Relaxed structures from a DFT study of Zn at the Σ5 (210)[001] symmetric tilt grain boundary in fcc Cu

They can include metastable forms and reference structures, such as a clean host or a free molecule. Learned potentials proposed many of the starting structures, and made any amorphous part.

A periodic cell (Cu179Zn), relaxed in r2SCAN with the first 30 atoms held:
180
Lattice="10.727 0 0 3.5757 7.9954 0 0 0 24.6857" pbc="T T T"
Cu 2.682 3.903 0
Cu 6.257 3.903 0
Cu 9.833 3.903 0
Cu 4.47 7.901 0
Cu 8.045 7.901 0
Cu 11.621 7.901 0
Cu 4.47 2.358 1.133
Cu 8.045 2.358 1.133
Cu 11.621 2.358 1.133
Cu 6.257 6.355 1.133
Cu 9.833 6.355 1.133
Cu 13.409 6.355 1.133
Cu 2.682 0.771 1.672
Cu 6.257 0.771 1.672
Cu 9.833 0.771 1.672
Cu 4.47 4.769 1.672
Cu 8.045 4.769 1.672
Cu 11.621 4.769 1.672
Cu 2.682 0.771 23.013
Cu 6.257 0.771 23.013
Cu 9.833 0.771 23.013
Cu 4.47 4.769 23.013
Cu 8.045 4.769 23.013
Cu 11.621 4.769 23.013
Cu 4.47 2.358 23.553
Cu 8.045 2.358 23.553
Cu 11.621 2.358 23.553
Cu 6.257 6.355 23.553
Cu 9.833 6.355 23.553
Cu 13.409 6.355 23.553
Cu 2.682 3.205 2.56
Cu 6.258 3.205 2.561
Cu 9.833 3.205 2.56
Cu 4.469 7.202 2.561
Cu 8.045 7.202 2.561
Cu 11.621 7.202 2.561
Cu 0.893 1.566 3.402
Cu 4.469 1.566 3.402
Cu 8.044 1.566 3.401
Cu 2.682 5.564 3.402
Cu 6.256 5.564 3.402
Cu 9.832 5.564 3.402
Cu 4.468 3.982 4.155
Cu 8.044 3.983 4.155
Cu 11.62 3.982 4.154
Cu 6.256 7.98 4.155
Cu 9.832 7.98 4.155
Cu 13.407 7.98 4.154
Cu 2.681 2.384 4.964
Cu 6.256 2.384 4.965
Cu 9.831 2.384 4.964
Cu 4.468 6.381 4.966
Cu 8.044 6.381 4.966
Cu 11.62 6.381 4.965
Cu 0.891 0.778 5.778
Cu 4.469 0.778 5.779
Cu 8.044 0.779 5.778
Cu 2.68 4.775 5.78
Cu 6.255 4.777 5.78
Cu 9.832 4.776 5.779
Cu 4.468 3.179 6.555
Cu 8.043 3.18 6.554
Cu 11.619 3.178 6.553
Cu 6.255 7.176 6.555
Cu 9.832 7.176 6.554
Cu 13.406 7.175 6.555
Cu 2.679 1.574 7.366
Cu 6.257 1.575 7.367
Cu 9.829 1.575 7.366
Cu 4.466 5.571 7.37
Cu 8.044 5.572 7.369
Cu 11.619 5.57 7.37
Cu 2.678 3.971 8.181
Cu 6.256 3.973 8.18
Cu 9.831 3.973 8.179
Cu 4.464 7.972 8.176
Cu 8.046 7.972 8.176
Cu 11.619 7.97 8.176
Cu 4.469 2.391 8.932
Cu 8.044 2.393 8.934
Cu 11.616 2.391 8.932
Cu 6.254 6.389 8.932
Cu 9.835 6.389 8.933
Cu 13.403 6.387 8.935
Cu 2.678 0.761 9.764
Cu 6.262 0.755 9.77
Cu 9.825 0.754 9.769
Cu 4.465 4.748 9.775
Cu 11.617 4.75 9.777
Cu 8.044 4.755 9.772
Cu 4.458 7.184 10.646
Cu 8.051 7.187 10.645
Cu 2.678 3.186 10.665
Cu 6.263 3.19 10.658
Cu 9.824 3.193 10.66
Cu 11.62 7.185 10.663
Cu 0.873 1.606 11.204
Cu 4.483 1.608 11.205
Cu 8.044 1.599 11.209
Cu 2.679 5.595 11.209
Cu 6.255 5.591 11.205
Cu 9.83 5.601 11.208
Cu 9.828 0.048 12.342
Zn 2.679 0.054 12.342
Cu 6.258 0.051 12.342
Cu 4.472 4.049 12.342
Cu 11.614 4.05 12.342
Cu 8.044 4.053 12.342
Cu 0.874 1.611 13.48
Cu 4.485 1.614 13.48
Cu 8.045 1.604 13.476
Cu 2.679 5.599 13.475
Cu 6.257 5.597 13.48
Cu 9.831 5.606 13.475
Cu 2.678 3.19 14.018
Cu 6.264 3.195 14.025
Cu 9.824 3.198 14.023
Cu 4.458 7.188 14.038
Cu 8.052 7.192 14.039
Cu 11.62 7.189 14.019
Cu 2.679 0.766 14.92
Cu 6.263 0.759 14.915
Cu 9.825 0.758 14.915
Cu 4.466 4.752 14.908
Cu 8.046 4.76 14.913
Cu 11.618 4.754 14.906
Cu 13.404 6.391 15.749
Cu 4.47 2.396 15.752
Cu 8.044 2.398 15.75
Cu 11.616 2.397 15.752
Cu 6.254 6.395 15.752
Cu 9.835 6.394 15.751
Cu 2.679 3.974 16.502
Cu 6.257 3.977 16.504
Cu 9.832 3.976 16.505
Cu 4.465 7.975 16.508
Cu 8.046 7.975 16.508
Cu 11.62 7.973 16.508
Cu 2.68 1.578 17.319
Cu 6.258 1.578 17.318
Cu 9.83 1.579 17.318
Cu 4.467 5.574 17.314
Cu 8.045 5.576 17.316
Cu 11.62 5.573 17.315
Cu 4.468 3.182 18.13
Cu 8.044 3.183 18.131
Cu 11.619 3.181 18.132
Cu 6.256 7.18 18.13
Cu 9.833 7.179 18.131
Cu 13.407 7.178 18.13
Cu 0.892 0.78 18.906
Cu 4.47 0.78 18.906
Cu 8.045 0.78 18.907
Cu 2.681 4.776 18.904
Cu 6.256 4.778 18.904
Cu 9.833 4.777 18.905
Cu 2.681 2.384 19.721
Cu 6.257 2.385 19.72
Cu 9.832 2.385 19.721
Cu 4.469 6.382 19.719
Cu 8.045 6.382 19.719
Cu 11.62 6.382 19.72
Cu 4.469 3.983 20.53
Cu 8.045 3.984 20.531
Cu 11.621 3.983 20.531
Cu 6.257 7.981 20.531
Cu 9.833 7.981 20.531
Cu 13.408 7.981 20.531
Cu 0.894 1.566 21.284
Cu 4.47 1.565 21.284
Cu 8.045 1.566 21.284
Cu 2.682 5.563 21.283
Cu 6.258 5.563 21.283
Cu 9.833 5.564 21.283
Cu 2.682 3.205 22.125
Cu 6.258 3.205 22.124
Cu 9.833 3.205 22.125
Cu 4.47 7.202 22.124
Cu 8.045 7.202 22.124
Cu 11.621 7.202 22.125

A periodic cell (Cu179Zn), relaxed in r2SCAN with the first 30 atoms held:
180
Lattice="10.727 0 0 3.5757 7.9954 0 0 0 24.6857" pbc="T T T"
Cu 2.682 3.903 0
Cu 6.257 3.903 0
Cu 9.833 3.903 0
Cu 4.47 7.901 0
Cu 8.045 7.901 0
Cu 11.621 7.901 0
Cu 4.47 2.358 1.133
Cu 8.045 2.358 1.133
Cu 11.621 2.358 1.133
Cu 6.257 6.355 1.133
Cu 9.833 6.355 1.133
Cu 13.409 6.355 1.133
Cu 2.682 0.771 1.672
Cu 6.257 0.771 1.672
Cu 9.833 0.771 1.672
Cu 4.47 4.769 1.672
Cu 8.045 4.769 1.672
Cu 11.621 4.769 1.672
Cu 2.682 0.771 23.013
Cu 6.257 0.771 23.013
Cu 9.833 0.771 23.013
Cu 4.47 4.769 23.013
Cu 8.045 4.769 23.013
Cu 11.621 4.769 23.013
Cu 4.47 2.358 23.553
Cu 8.045 2.358 23.553
Cu 11.621 2.358 23.553
Cu 6.257 6.355 23.553
Cu 9.833 6.355 23.553
Cu 13.409 6.355 23.553
Cu 2.682 3.205 2.561
Cu 6.258 3.205 2.561
Cu 9.833 3.205 2.561
Cu 4.469 7.202 2.561
Cu 8.045 7.202 2.561
Cu 11.621 7.202 2.56
Cu 0.893 1.566 3.402
Cu 4.469 1.566 3.401
Cu 8.046 1.566 3.401
Cu 2.682 5.564 3.402
Cu 6.257 5.564 3.402
Cu 9.833 5.564 3.402
Cu 4.469 3.982 4.154
Cu 8.044 3.982 4.154
Cu 11.62 3.982 4.155
Cu 6.257 7.98 4.156
Cu 9.833 7.98 4.155
Cu 13.408 7.98 4.156
Cu 2.682 2.383 4.965
Cu 6.257 2.384 4.964
Cu 9.831 2.383 4.965
Cu 4.469 6.382 4.967
Cu 8.044 6.381 4.965
Cu 11.62 6.381 4.965
Cu 0.892 0.778 5.78
Cu 4.47 0.778 5.779
Cu 8.044 0.778 5.779
Cu 2.681 4.776 5.779
Cu 6.257 4.777 5.779
Cu 9.831 4.776 5.778
Cu 4.47 3.179 6.554
Cu 8.042 3.179 6.554
Cu 11.62 3.179 6.553
Cu 6.257 7.177 6.556
Cu 9.832 7.175 6.553
Cu 13.407 7.175 6.557
Cu 2.681 1.576 7.367
Cu 6.257 1.575 7.369
Cu 9.83 1.574 7.368
Cu 4.469 5.571 7.369
Cu 8.044 5.572 7.368
Cu 11.618 5.57 7.369
Cu 2.682 3.975 8.178
Cu 6.257 3.975 8.179
Cu 9.829 3.974 8.176
Cu 4.468 7.969 8.177
Cu 8.048 7.971 8.175
Cu 11.616 7.968 8.177
Cu 4.471 2.393 8.933
Cu 8.042 2.391 8.934
Cu 11.618 2.395 8.931
Cu 6.258 6.391 8.935
Cu 9.83 6.389 8.935
Cu 13.406 6.387 8.935
Cu 9.822 0.749 9.769
Cu 2.688 0.755 9.767
Cu 6.255 0.754 9.775
Cu 4.473 4.756 9.773
Cu 8.04 4.757 9.772
Cu 11.616 4.756 9.776
Cu 2.695 3.206 10.653
Cu 6.257 3.19 10.662
Cu 9.814 3.203 10.654
Cu 4.471 7.176 10.659
Cu 8.042 7.19 10.661
Cu 11.616 7.186 10.663
Zn 0.891 1.608 11.227
Cu 4.47 1.603 11.21
Cu 8.041 1.599 11.21
Cu 2.679 5.604 11.211
Cu 6.261 5.598 11.211
Cu 9.825 5.604 11.211
Cu 6.253 0.05 12.343
Cu 8.041 4.047 12.344
Cu 4.47 4.052 12.343
Cu 11.617 4.061 12.349
Cu 2.691 0.034 12.353
Cu 9.82 0.033 12.352
Cu 0.892 1.592 13.508
Cu 4.468 1.601 13.477
Cu 8.041 1.598 13.478
Cu 2.68 5.597 13.479
Cu 6.256 5.597 13.479
Cu 9.828 5.596 13.477
Cu 2.681 3.189 14.024
Cu 6.255 3.188 14.021
Cu 9.828 3.186 14.024
Cu 4.468 7.181 14.028
Cu 8.046 7.186 14.025
Cu 11.614 7.182 14.023
Cu 2.688 0.753 14.919
Cu 6.255 0.754 14.91
Cu 9.822 0.751 14.918
Cu 4.468 4.751 14.91
Cu 8.042 4.751 14.91
Cu 11.617 4.751 14.91
Cu 9.83 6.389 15.75
Cu 4.469 2.393 15.75
Cu 8.041 2.392 15.75
Cu 11.618 2.397 15.761
Cu 6.257 6.39 15.751
Cu 13.405 6.388 15.751
Cu 2.681 3.973 16.505
Cu 6.255 3.973 16.504
Cu 9.829 3.973 16.505
Cu 4.467 7.973 16.504
Cu 8.047 7.97 16.509
Cu 11.615 7.969 16.508
Cu 2.682 1.575 17.319
Cu 6.256 1.574 17.316
Cu 9.83 1.575 17.318
Cu 4.468 5.573 17.315
Cu 8.043 5.572 17.316
Cu 11.618 5.57 17.315
Cu 4.469 3.18 18.13
Cu 8.042 3.179 18.131
Cu 11.619 3.181 18.134
Cu 6.256 7.178 18.129
Cu 9.831 7.175 18.132
Cu 13.407 7.177 18.129
Cu 0.893 0.778 18.905
Cu 4.47 0.778 18.906
Cu 8.043 0.777 18.906
Cu 2.682 4.775 18.905
Cu 6.256 4.776 18.905
Cu 9.831 4.774 18.906
Cu 2.682 2.384 19.721
Cu 6.256 2.383 19.721
Cu 9.831 2.383 19.721
Cu 4.469 6.381 19.719
Cu 8.043 6.38 19.72
Cu 11.62 6.379 19.72
Cu 4.47 3.982 20.531
Cu 8.044 3.982 20.531
Cu 11.62 3.982 20.532
Cu 6.257 7.981 20.53
Cu 9.832 7.979 20.532
Cu 13.408 7.98 20.53
Cu 0.894 1.565 21.284
Cu 4.47 1.564 21.284
Cu 8.045 1.564 21.284
Cu 2.683 5.562 21.283
Cu 6.257 5.563 21.284
Cu 9.832 5.562 21.284
Cu 2.682 3.204 22.124
Cu 6.257 3.204 22.125
Cu 9.833 3.204 22.125
Cu 4.469 7.202 22.123
Cu 8.045 7.202 22.125
Cu 11.621 7.201 22.124

A periodic cell (Cu179Zn), relaxed in r2SCAN with the first 30 atoms held:
180
Lattice="10.727 0 0 3.5757 7.9954 0 0 0 24.6857" pbc="T T T"
Cu 2.682 3.903 0
Cu 6.257 3.903 0
Cu 9.833 3.903 0
Cu 4.47 7.901 0
Cu 8.045 7.901 0
Cu 11.621 7.901 0
Cu 4.47 2.358 1.133
Cu 8.045 2.358 1.133
Cu 11.621 2.358 1.133
Cu 6.257 6.355 1.133
Cu 9.833 6.355 1.133
Cu 13.409 6.355 1.133
Cu 2.682 0.771 1.672
Cu 6.257 0.771 1.672
Cu 9.833 0.771 1.672
Cu 4.47 4.769 1.672
Cu 8.045 4.769 1.672
Cu 11.621 4.769 1.672
Cu 2.682 0.771 23.013
Cu 6.257 0.771 23.013
Cu 9.833 0.771 23.013
Cu 4.47 4.769 23.013
Cu 8.045 4.769 23.013
Cu 11.621 4.769 23.013
Cu 4.47 2.358 23.553
Cu 8.045 2.358 23.553
Cu 11.621 2.358 23.553
Cu 6.257 6.355 23.553
Cu 9.833 6.355 23.553
Cu 13.409 6.355 23.553
Cu 2.682 3.203 2.561
Cu 6.258 3.202 2.561
Cu 9.833 3.202 2.562
Cu 4.469 7.201 2.561
Cu 8.045 7.2 2.561
Cu 11.621 7.201 2.561
Cu 0.893 1.563 3.402
Cu 4.469 1.563 3.402
Cu 8.045 1.563 3.403
Cu 2.681 5.561 3.401
Cu 6.255 5.56 3.401
Cu 9.833 5.561 3.401
Cu 4.468 3.978 4.154
Cu 8.044 3.977 4.155
Cu 11.62 3.978 4.155
Cu 6.258 7.975 4.154
Cu 9.831 7.976 4.155
Cu 13.407 7.976 4.156
Cu 2.681 2.378 4.964
Cu 6.256 2.378 4.965
Cu 9.832 2.378 4.967
Cu 4.468 6.377 4.965
Cu 8.044 6.374 4.965
Cu 11.62 6.376 4.966
Cu 0.893 0.772 5.78
Cu 4.468 0.771 5.778
Cu 8.043 0.771 5.781
Cu 2.681 4.77 5.779
Cu 6.255 4.769 5.778
Cu 9.832 4.77 5.777
Cu 4.468 3.172 6.554
Cu 8.043 3.171 6.557
Cu 11.62 3.172 6.557
Cu 6.255 7.168 6.554
Cu 9.832 7.167 6.554
Cu 13.408 7.169 6.557
Cu 2.682 1.566 7.366
Cu 6.254 1.564 7.368
Cu 9.831 1.565 7.371
Cu 4.468 5.564 7.368
Cu 8.042 5.562 7.367
Cu 11.62 5.563 7.369
Cu 2.682 3.966 8.18
Cu 6.254 3.965 8.179
Cu 9.831 3.965 8.175
Cu 4.469 7.963 8.18
Cu 8.043 7.959 8.174
Cu 11.618 7.962 8.183
Cu 4.468 2.383 8.934
Cu 8.035 2.378 8.936
Cu 11.627 2.379 8.934
Cu 6.255 6.379 8.933
Cu 9.829 6.377 8.933
Cu 13.409 6.381 8.935
Cu 2.689 0.744 9.767
Cu 6.244 0.738 9.771
Cu 9.831 0.742 9.781
Cu 4.468 4.745 9.774
Cu 8.037 4.747 9.773
Cu 11.623 4.75 9.775
Cu 2.686 3.185 10.664
Cu 6.249 3.182 10.663
Zn 9.831 3.17 10.738
Cu 4.473 7.176 10.659
Cu 8.036 7.179 10.662
Cu 11.621 7.175 10.663
Cu 0.921 1.574 11.208
Cu 4.466 1.593 11.21
Cu 8.013 1.572 11.209
Cu 2.686 5.596 11.211
Cu 6.251 5.592 11.21
Cu 9.827 5.61 11.213
Cu 2.683 0.043 12.347
Cu 6.247 0.043 12.346
Cu 9.834 0.052 12.343
Cu 4.467 4.046 12.345
Cu 8.016 4.06 12.362
Cu 11.645 4.063 12.361
Cu 0.895 1.61 13.477
Cu 4.467 1.6 13.477
Cu 8.039 1.606 13.477
Cu 2.687 5.606 13.479
Cu 6.247 5.604 13.479
Cu 9.83 5.6 13.481
Cu 2.685 3.193 14.026
Cu 6.249 3.19 14.027
Cu 9.83 3.194 14.024
Cu 4.467 7.196 14.023
Cu 8.041 7.185 14.024
Cu 11.619 7.19 14.018
Cu 2.68 0.757 14.91
Cu 6.254 0.754 14.91
Cu 9.83 0.759 14.906
Cu 4.467 4.757 14.913
Cu 8.038 4.756 14.912
Cu 11.622 4.758 14.911
Cu 4.466 2.394 15.75
Cu 8.043 2.395 15.749
Cu 11.619 2.397 15.749
Cu 6.252 6.394 15.751
Cu 9.831 6.392 15.752
Cu 13.407 6.396 15.751
Cu 2.68 3.976 16.506
Cu 6.254 3.976 16.506
Cu 9.831 3.976 16.503
Cu 4.467 7.975 16.504
Cu 8.042 7.971 16.505
Cu 11.619 7.973 16.502
Cu 2.68 1.577 17.315
Cu 6.255 1.576 17.314
Cu 9.831 1.577 17.314
Cu 4.467 5.575 17.317
Cu 8.043 5.574 17.316
Cu 11.62 5.575 17.316
Cu 4.468 3.181 18.13
Cu 8.043 3.181 18.129
Cu 11.619 3.182 18.129
Cu 6.255 7.179 18.13
Cu 9.832 7.179 18.13
Cu 13.407 7.179 18.13
Cu 0.892 0.779 18.904
Cu 4.468 0.779 18.904
Cu 8.044 0.779 18.904
Cu 2.681 4.777 18.906
Cu 6.256 4.777 18.906
Cu 9.832 4.777 18.905
Cu 2.68 2.384 19.719
Cu 6.256 2.383 19.719
Cu 9.832 2.384 19.719
Cu 4.468 6.382 19.72
Cu 8.044 6.382 19.719
Cu 11.62 6.382 19.72
Cu 4.469 3.983 20.531
Cu 8.044 3.983 20.53
Cu 11.62 3.983 20.53
Cu 6.257 7.98 20.53
Cu 9.833 7.98 20.531
Cu 13.408 7.981 20.53
Cu 0.894 1.565 21.283
Cu 4.469 1.565 21.283
Cu 8.045 1.565 21.283
Cu 2.681 5.564 21.284
Cu 6.257 5.563 21.283
Cu 9.832 5.562 21.284
Cu 2.682 3.205 22.124
Cu 6.257 3.204 22.124
Cu 9.833 3.204 22.124
Cu 4.469 7.202 22.124
Cu 8.045 7.202 22.124
Cu 11.621 7.202 22.124

A periodic cell (Cu179Zn), relaxed in r2SCAN with the first 30 atoms held:
180
Lattice="10.727 0 0 3.5757 7.9954 0 0 0 24.6857" pbc="T T T"
Cu 2.682 3.903 0
Cu 6.257 3.903 0
Cu 9.833 3.903 0
Cu 4.47 7.901 0
Cu 8.045 7.901 0
Cu 11.621 7.901 0
Cu 4.47 2.358 1.133
Cu 8.045 2.358 1.133
Cu 11.621 2.358 1.133
Cu 6.257 6.355 1.133
Cu 9.833 6.355 1.133
Cu 13.409 6.355 1.133
Cu 2.682 0.771 1.672
Cu 6.257 0.771 1.672
Cu 9.833 0.771 1.672
Cu 4.47 4.769 1.672
Cu 8.045 4.769 1.672
Cu 11.621 4.769 1.672
Cu 2.682 0.771 23.013
Cu 6.257 0.771 23.013
Cu 9.833 0.771 23.013
Cu 4.47 4.769 23.013
Cu 8.045 4.769 23.013
Cu 11.621 4.769 23.013
Cu 4.47 2.358 23.553
Cu 8.045 2.358 23.553
Cu 11.621 2.358 23.553
Cu 6.257 6.355 23.553
Cu 9.833 6.355 23.553
Cu 13.409 6.355 23.553
Cu 2.682 3.204 2.56
Cu 6.258 3.205 2.561
Cu 9.833 3.204 2.56
Cu 4.469 7.202 2.562
Cu 8.045 7.202 2.562
Cu 11.621 7.202 2.561
Cu 0.893 1.565 3.402
Cu 4.47 1.565 3.402
Cu 8.044 1.565 3.401
Cu 2.682 5.562 3.402
Cu 6.256 5.563 3.403
Cu 9.832 5.563 3.402
Cu 4.469 3.98 4.155
Cu 8.044 3.982 4.154
Cu 11.62 3.981 4.154
Cu 6.256 7.978 4.156
Cu 9.833 7.978 4.155
Cu 13.407 7.978 4.155
Cu 2.68 2.382 4.962
Cu 6.257 2.382 4.964
Cu 9.831 2.383 4.964
Cu 4.467 6.379 4.968
Cu 8.044 6.38 4.966
Cu 11.621 6.378 4.965
Cu 0.889 0.776 5.779
Cu 4.47 0.777 5.778
Cu 8.044 0.777 5.779
Cu 2.68 4.772 5.781
Cu 6.256 4.774 5.78
Cu 9.832 4.774 5.778
Cu 4.469 3.176 6.555
Cu 8.044 3.178 6.554
Cu 11.618 3.176 6.555
Cu 6.255 7.174 6.556
Cu 9.835 7.174 6.554
Cu 13.404 7.172 6.556
Cu 2.68 1.574 7.361
Cu 6.258 1.573 7.368
Cu 9.829 1.573 7.368
Cu 4.465 5.567 7.372
Cu 8.046 5.572 7.368
Cu 11.62 5.569 7.371
Cu 2.679 3.97 8.184
Cu 6.259 3.975 8.179
Cu 9.829 3.976 8.177
Cu 4.459 7.965 8.177
Cu 8.052 7.967 8.177
Cu 11.62 7.97 8.179
Cu 4.48 2.4 8.937
Cu 8.044 2.394 8.935
Cu 11.606 2.396 8.937
Cu 6.255 6.38 8.935
Cu 9.834 6.389 8.939
Cu 13.405 6.386 8.94
Zn 2.68 0.753 9.795
Cu 6.262 0.757 9.776
Cu 9.824 0.752 9.777
Cu 4.466 4.756 9.784
Cu 8.047 4.761 9.776
Cu 11.617 4.751 9.778
Cu 2.679 3.197 10.685
Cu 6.266 3.202 10.66
Cu 9.822 3.196 10.659
Cu 4.453 7.181 10.688
Cu 8.061 7.185 10.685
Cu 11.617 7.189 10.665
Cu 0.866 1.611 11.221
Cu 4.494 1.616 11.221
Cu 8.042 1.604 11.213
Cu 2.668 5.599 11.215
Cu 6.259 5.607 11.213
Cu 9.838 5.597 11.215
Cu 11.612 4.046 12.347
Cu 4.473 4.055 12.345
Cu 8.045 4.051 12.345
Cu 2.682 0.053 12.366
Cu 6.261 0.052 12.35
Cu 9.823 0.053 12.35
Cu 0.891 1.599 13.486
Cu 4.47 1.601 13.485
Cu 8.043 1.603 13.479
Cu 2.678 5.597 13.479
Cu 6.257 5.601 13.479
Cu 9.831 5.598 13.48
Cu 2.68 3.188 14.017
Cu 6.257 3.191 14.021
Cu 9.83 3.188 14.023
Cu 4.465 7.186 14.019
Cu 8.046 7.187 14.022
Cu 11.618 7.186 14.024
Cu 2.68 0.756 14.915
Cu 6.258 0.757 14.913
Cu 9.829 0.755 14.911
Cu 4.468 4.753 14.908
Cu 8.043 4.754 14.91
Cu 11.619 4.751 14.91
Cu 6.255 6.392 15.749
Cu 13.407 6.391 15.75
Cu 4.469 2.395 15.753
Cu 8.043 2.394 15.751
Cu 11.619 2.394 15.753
Cu 9.832 6.392 15.751
Cu 2.681 3.974 16.503
Cu 6.256 3.974 16.504
Cu 9.831 3.974 16.505
Cu 4.467 7.972 16.503
Cu 8.045 7.972 16.504
Cu 11.62 7.971 16.506
Cu 2.681 1.576 17.317
Cu 6.257 1.576 17.317
Cu 9.832 1.575 17.316
Cu 4.469 5.572 17.315
Cu 8.044 5.573 17.315
Cu 11.62 5.573 17.315
Cu 4.469 3.18 18.131
Cu 8.044 3.18 18.13
Cu 11.62 3.181 18.13
Cu 6.256 7.178 18.129
Cu 9.832 7.178 18.13
Cu 13.408 7.177 18.129
Cu 0.893 0.778 18.905
Cu 4.469 0.778 18.905
Cu 8.045 0.778 18.905
Cu 2.682 4.776 18.905
Cu 6.257 4.776 18.905
Cu 9.832 4.776 18.905
Cu 2.681 2.384 19.72
Cu 6.258 2.383 19.72
Cu 9.832 2.383 19.719
Cu 4.469 6.381 19.719
Cu 8.044 6.381 19.719
Cu 11.62 6.381 19.719
Cu 4.47 3.982 20.531
Cu 8.045 3.982 20.531
Cu 11.62 3.983 20.531
Cu 6.257 7.98 20.53
Cu 9.833 7.98 20.531
Cu 13.409 7.98 20.53
Cu 0.894 1.565 21.283
Cu 4.47 1.565 21.284
Cu 8.046 1.564 21.284
Cu 2.682 5.563 21.283
Cu 6.258 5.563 21.283
Cu 9.833 5.563 21.283
Cu 2.682 3.205 22.124
Cu 6.258 3.205 22.124
Cu 9.833 3.204 22.124
Cu 4.469 7.203 22.124
Cu 8.045 7.202 22.124
Cu 11.621 7.201 22.124

A periodic cell (Cu179Zn), relaxed in r2SCAN with the first 30 atoms held:
180
Lattice="10.727 0 0 3.5757 7.9954 0 0 0 24.6857" pbc="T T T"
Cu 2.682 3.903 0
Cu 6.257 3.903 0
Cu 9.833 3.903 0
Cu 4.47 7.901 0
Cu 8.045 7.901 0
Cu 11.621 7.901 0
Cu 4.47 2.358 1.133
Cu 8.045 2.358 1.133
Cu 11.621 2.358 1.133
Cu 6.257 6.355 1.133
Cu 9.833 6.355 1.133
Cu 13.409 6.355 1.133
Cu 2.682 0.771 1.672
Cu 6.257 0.771 1.672
Cu 9.833 0.771 1.672
Cu 4.47 4.769 1.672
Cu 8.045 4.769 1.672
Cu 11.621 4.769 1.672
Cu 2.682 0.771 23.013
Cu 6.257 0.771 23.013
Cu 9.833 0.771 23.013
Cu 4.47 4.769 23.013
Cu 8.045 4.769 23.013
Cu 11.621 4.769 23.013
Cu 4.47 2.358 23.553
Cu 8.045 2.358 23.553
Cu 11.621 2.358 23.553
Cu 6.257 6.355 23.553
Cu 9.833 6.355 23.553
Cu 13.409 6.355 23.553
Cu 2.682 3.203 2.561
Cu 6.257 3.203 2.561
Cu 9.833 3.203 2.561
Cu 4.469 7.201 2.562
Cu 8.045 7.201 2.561
Cu 11.621 7.2 2.561
Cu 0.893 1.563 3.403
Cu 4.47 1.564 3.402
Cu 8.044 1.563 3.401
Cu 2.682 5.562 3.402
Cu 6.257 5.562 3.402
Cu 9.832 5.561 3.401
Cu 4.47 3.979 4.154
Cu 8.043 3.979 4.154
Cu 11.62 3.979 4.153
Cu 6.257 7.977 4.156
Cu 9.832 7.975 4.154
Cu 13.407 7.976 4.157
Cu 2.683 2.38 4.964
Cu 6.257 2.38 4.965
Cu 9.829 2.38 4.965
Cu 4.469 6.378 4.967
Cu 8.045 6.377 4.965
Cu 11.619 6.374 4.966
Cu 0.892 0.772 5.78
Cu 4.474 0.772 5.777
Cu 8.039 0.771 5.778
Cu 2.683 4.772 5.779
Cu 6.257 4.772 5.779
Cu 9.829 4.771 5.778
Cu 11.62 3.176 6.548
Cu 4.472 3.174 6.555
Cu 8.041 3.174 6.556
Cu 6.259 7.172 6.556
Cu 9.832 7.17 6.558
Cu 13.405 7.169 6.557
Cu 2.692 1.565 7.363
Cu 6.257 1.569 7.372
Cu 9.82 1.563 7.364
Cu 4.473 5.567 7.369
Cu 8.042 5.569 7.37
Cu 11.618 5.567 7.372
Cu 2.693 3.979 8.18
Cu 6.257 3.97 8.183
Cu 9.819 3.978 8.18
Cu 4.469 7.956 8.18
Cu 8.046 7.967 8.183
Cu 11.617 7.964 8.185
Cu 4.471 2.39 8.94
Cu 8.042 2.388 8.941
Zn 11.62 2.392 8.94
Cu 6.26 6.385 8.938
Cu 9.829 6.387 8.941
Cu 13.408 6.386 8.938
Cu 2.691 0.743 9.785
Cu 9.821 0.741 9.788
Cu 6.255 0.752 9.78
Cu 8.043 4.75 9.781
Cu 4.47 4.753 9.781
Cu 11.619 4.765 9.787
Cu 2.691 3.193 10.691
Cu 6.255 3.189 10.667
Cu 9.823 3.188 10.691
Cu 4.472 7.184 10.67
Cu 8.046 7.184 10.672
Cu 11.613 7.185 10.676
Cu 0.894 1.589 11.223
Cu 4.474 1.598 11.214
Cu 8.036 1.599 11.215
Cu 2.683 5.605 11.213
Cu 6.258 5.598 11.213
Cu 9.826 5.597 11.216
Cu 2.684 0.054 12.349
Cu 6.254 0.052 12.349
Cu 9.829 0.055 12.348
Cu 4.475 4.056 12.349
Cu 8.037 4.053 12.35
Cu 11.619 4.054 12.35
Cu 0.891 1.607 13.486
Cu 4.469 1.606 13.48
Cu 8.043 1.605 13.48
Cu 2.68 5.603 13.479
Cu 6.255 5.605 13.48
Cu 9.83 5.602 13.481
Cu 2.681 3.193 14.019
Cu 6.255 3.193 14.024
Cu 9.829 3.192 14.021
Cu 4.467 7.191 14.02
Cu 8.044 7.19 14.023
Cu 11.618 7.189 14.021
Cu 2.681 0.758 14.91
Cu 6.255 0.758 14.91
Cu 9.83 0.758 14.911
Cu 4.468 4.757 14.91
Cu 8.042 4.757 14.911
Cu 11.619 4.755 14.91
Cu 4.467 2.397 15.751
Cu 8.043 2.397 15.751
Cu 11.619 2.398 15.753
Cu 6.255 6.395 15.751
Cu 9.831 6.394 15.751
Cu 13.407 6.394 15.75
Cu 2.681 3.977 16.503
Cu 6.255 3.977 16.505
Cu 9.831 3.977 16.504
Cu 4.468 7.974 16.504
Cu 8.044 7.974 16.504
Cu 11.619 7.974 16.504
Cu 2.681 1.577 17.316
Cu 6.256 1.577 17.315
Cu 9.831 1.577 17.316
Cu 4.468 5.575 17.315
Cu 8.044 5.575 17.316
Cu 11.62 5.574 17.315
Cu 4.469 3.182 18.13
Cu 8.044 3.182 18.13
Cu 11.62 3.182 18.13
Cu 6.256 7.18 18.129
Cu 9.832 7.179 18.13
Cu 13.407 7.179 18.129
Cu 0.893 0.78 18.905
Cu 4.469 0.779 18.905
Cu 8.044 0.779 18.905
Cu 2.682 4.777 18.904
Cu 6.256 4.777 18.905
Cu 9.832 4.777 18.904
Cu 2.681 2.385 19.719
Cu 6.257 2.384 19.719
Cu 9.832 2.385 19.72
Cu 4.469 6.382 19.719
Cu 8.044 6.382 19.719
Cu 11.621 6.382 19.719
Cu 4.469 3.983 20.53
Cu 8.045 3.983 20.531
Cu 11.621 3.983 20.531
Cu 6.257 7.981 20.53
Cu 9.833 7.981 20.53
Cu 13.408 7.981 20.53
Cu 0.894 1.565 21.283
Cu 4.47 1.565 21.283
Cu 8.045 1.565 21.283
Cu 2.682 5.563 21.283
Cu 6.257 5.563 21.283
Cu 9.833 5.563 21.283
Cu 2.682 3.205 22.124
Cu 6.257 3.205 22.124
Cu 9.833 3.205 22.124
Cu 4.469 7.202 22.124
Cu 8.045 7.202 22.124
Cu 11.621 7.202 22.124
